Relaxed crystal structures

ScMoN2 (P63/mmc), relaxed in r2SCAN:
{"group": "P6_3/mmc", "cell": {"a": 3.018, "c": 21.325}, "sites": [["Sc", "4f", "1/3", "2/3", 0.5603], ["Mo", "4e", 0, 0, 0.1856], ["N", "2a", 0, 0, 0], ["N", "2c", "1/3", "2/3", 0.25], ["N", "4f", "1/3", "2/3", 0.1275]]}

ScMoN2 (F-43m), relaxed in r2SCAN:
{"group": "F-43m", "cell": {"a": 8.766}, "sites": [["Mo", "16e", 0.6397, 0.6397, 0.6397], ["Sc", "16e", 0.1261, 0.1261, 0.1261], ["N", "16e", 0.8798, 0.8798, 0.8798], ["N", "16e", 0.3794, 0.3794, 0.3794]]}

ScMoN2 (P-1), relaxed in r2SCAN:
{"group": "P-1", "cell": {"a": 6.111, "b": 6.152, "c": 5.451, "alpha": 73.89, "beta": 73.6, "gamma": 59.95}, "sites": [["Mo", "2i", 0.249, 0.2878, 0.0006], ["Mo", "2i", 0.7179, 0.2778, -0.0022], ["Sc", "1b", 0, 0, 0.5], ["Sc", "1f", 0.5, 0, 0.5], ["Sc", "1g", 0, 0.5, 0.5], ["Sc", "1h", 0.5, 0.5, 0.5], ["N", "2i", 0.3723, 0.3746, 0.272], ["N", "2i", 0.8766, 0.3643, 0.2547], ["N", "2i", 0.3765, 0.8815, 0.2399], ["N", "2i", 0.8785, 0.8734, 0.2289]]}

ScMoN2 (R-3m), relaxed in r2SCAN:
{"group": "R-3m", "cell": {"a": 3.015, "c": 31.959}, "sites": [["Sc", "6c", 0, 0, 0.293], ["Mo", "6c", 0, 0, 0.1232], ["N", "3a", 0, 0, 0], ["N", "3b", 0, 0, 0.5], ["N", "6c", 0, 0, 0.4184]]}

ScMoN2 (R-3), relaxed in r2SCAN:
{"group": "R-3", "cell": {"a": 11.001, "c": 7.579}, "sites": [["Mo", "18f", 0.1132, 0.1618, 0.3424], ["Sc", "18f", 0.2271, 0.9279, 0.0045], ["N", "18f", 0.2286, 0.9184, 0.4927], ["N", "18f", 0.1777, 0.0518, 0.1836]]}

ScMoN2 (P-4m2), relaxed in r2SCAN:
{"group": "P-4m2", "cell": {"a": 6.171, "c": 4.463}, "sites": [["Mo", "4j", 0.2214, 0, 0.2055], ["Sc", "4k", 0.2482, 0.5, 0.2544], ["N", "4j", 0.2545, 0, 0.7223], ["N", "4k", 0.2409, 0.5, 0.7621]]}

ScMoN2 (P3m1), relaxed in r2SCAN:
{"group": "P3m1", "cell": {"a": 6.062, "c": 10.591}, "sites": [["N", "1a", 0, 0, 0], ["N", "3d", 0.5002, 0.4998, 0.0002], ["Sc", "1b", "1/3", "2/3", 0.1201], ["Sc", "3d", 0.8328, 0.1672, 0.1201], ["N", "1c", "2/3", "1/3", 0.2528], ["N", "3d", 0.1655, 0.8345, 0.2509], ["Mo", "1a", 0, 0, 0.3729], ["Mo", "3d", 0.4984, 0.5016, 0.3721], ["N", "1c", "2/3", "1/3", 0.5047], ["N", "3d", 0.167, 0.833, 0.491], ["Mo", "1a", 0, 0, 0.6331], ["Mo", "3d", 0.4886, 0.5114, 0.6316], ["N", "1b", "1/3", "2/3", 0.7588], ["N", "3d", 0.8332, 0.1668, 0.7467], ["Sc", "1c", "2/3", "1/3", 0.8686], ["Sc", "3d", 0.1659, 0.8341, 0.8737]]}

ScMoN2 (P63mc), relaxed in r2SCAN:
{"group": "P6_3mc", "cell": {"a": 6.191, "c": 10.344}, "sites": [["N", "2a", 0, 0, 0], ["N", "6c", 0.5065, 0.4935, 0.0136], ["Mo", "2b", "1/3", "2/3", 0.1096], ["Sc", "6c", 0.8372, 0.1628, 0.1312], ["N", "2b", "2/3", "1/3", 0.26], ["N", "6c", 0.1664, 0.8336, 0.2611], ["Sc", "2b", "1/3", "2/3", 0.3809], ["Mo", "6c", 0.8129, 0.1871, 0.3966]]}

ScMoN2 (C2/m), relaxed in r2SCAN:
{"group": "C2/m", "cell": {"a": 9.605, "b": 4.395, "c": 4.426, "beta": 114.28}, "sites": [["Sc", "4i", 0.1255, 0, 0.3755], ["Mo", "4i", 0.3887, 0, 0.0991], ["N", "4i", 0.1295, 0, 0.881], ["N", "4i", 0.3729, 0, 0.6003]]}

ScMoN2 (Fd-3m), no spin, relaxed in r2SCAN:
{"group": "Fd-3m", "origin": 2, "cell": {"a": 8.746}, "sites": [["Sc", "16c", 0, 0, 0], ["Mo", "16d", 0.5, 0.5, 0.5], ["N", "32e", 0.2504, 0.2504, 0.2504]]}

ScMoN2 (R-3m), no spin, relaxed in r2SCAN:
{"group": "R-3m", "cell": {"a": 3.07, "c": 15.361}, "sites": [["Sc", "3a", 0, 0, 0], ["Mo", "3b", 0, 0, 0.5], ["N", "6c", 0, 0, 0.2498]]}
